Relaxed point defects in GaBF4 (P213)

Each is one defect in a periodic cell, named by the atoms that it adds and removes. Nearby atoms may have rearranged, and its site needn't be the most stable one. Unless it was free, the lattice is the bulk crystal's, which may come from another functional.

One Ga vacancy (B16F64Ga15, net moment 1 μB), relaxed in r2SCAN:
95
Lattice="7.0291 -7.0291 -7.0291 7.0291 7.0291 -7.0291 7.0291 7.0291 7.0291" pbc="T T T"
F 15.788 1.956 -11.354
F 10.495 -0.897 -9.551
F 10.641 2.09 -9.257
B 9.233 -1.319 -9.184
F 12.891 1.73 -9.222
Ga 15.506 2.495 -8.888
F 16.826 5.149 -8.545
B 11.777 1.999 -8.409
Ga 12.839 5.458 -8.184
F 8.942 4.659 -7.953
F 9.293 -1.936 -7.871
F 11.94 3.232 -7.75
F 11.613 0.983 -7.485
F 8.848 1.843 -7.061
F 6.973 0.619 -6.596
F 14.612 7.058 -6.51
F 14.665 1.212 -6.245
F 6.767 5.166 -6.202
B 8.167 1.091 -6.111
F 12.036 5.41 -5.891
F 8.918 7.313 -5.896
B 15.081 8.196 -5.85
F 7.022 -5.468 -5.775
F 7.138 -2.078 -5.788
F 11.24 -1.487 -5.826
F 9.04 -0.076 -5.793
Ga 9.231 -2.038 -5.733
Ga 16.308 5.131 -5.626
F 14.007 4.306 -5.538
Ga 8.956 4.852 -5.489
F 16.415 2.419 -5.367
B 5.733 4.956 -5.276
F 14.031 8.846 -5.184
F 19.054 6.129 -5.086
Ga 18.784 8.665 -5.108
B 8.042 7.985 -5.014
Ga 11.672 8.436 -4.985
F 8.02 1.806 -4.945
B 12.891 4.881 -4.902
F 16.057 7.819 -4.917
B 6.069 -1.846 -4.802
Ga 12.164 1.201 -4.537
F 12.229 3.93 -4.142
F 6.293 4.525 -4.068
F 13.308 5.939 -4.07
F 7.507 7.079 -4.118
F 5.94 -2.986 -4.042
F 6.4 -0.747 -4.049
F 14.818 1.496 -3.992
F 9.095 -1.909 -3.7
F 10.819 -0.523 -3.067
F 15.788 4.743 -3.037
F 2.96 -1.921 -2.911
F 10.47 6.137 -2.817
B 9.644 -1.057 -2.601
F 8.683 -0.078 -2.359
F 10.882 9.42 -2.337
Ga 15.364 9.409 -2.33
F 3.511 1.788 -2.224
F 12.619 7.95 -2.187
F 12.598 1.57 -2.126
Ga 8.057 2.214 -2.098
F 8.594 5.025 -2.099
F 15.371 6.779 -2.07
F 10.432 2.275 -2.048
F 4.96 3.505 -1.859
Ga 5.915 5.803 -1.835
B 9.511 6.031 -1.813
B 2.504 -1.363 -1.721
Ga 12.832 5.677 -1.712
F 8.829 7.253 -1.652
Ga 15.271 1.907 -1.576
B 11.932 9.002 -1.5
B 11.543 1.919 -1.25
B 4.443 2.333 -1.304
F 12.817 10.007 -1.229
F 5.463 1.416 -1.059
F 3.588 -0.824 -1.006
F 10.171 5.731 -0.594
F 11.925 3.003 -0.459
F 11.237 0.843 -0.418
F 11.367 8.472 -0.317
F 3.771 2.616 -0.099
F 8.62 2.057 0.245
F 6.163 4.487 0.574
F 11.887 10.985 1.276
Ga 9.529 4.901 1.514
F 11.931 5.431 1.482
B 5.449 4.887 1.682
B 8.513 8.357 1.836
F 9.328 7.193 1.948
Ga 11.881 8.668 1.972
F 6.143 5.836 2.41
F 5.05 3.811 2.464
F 8.584 6.664 5.058
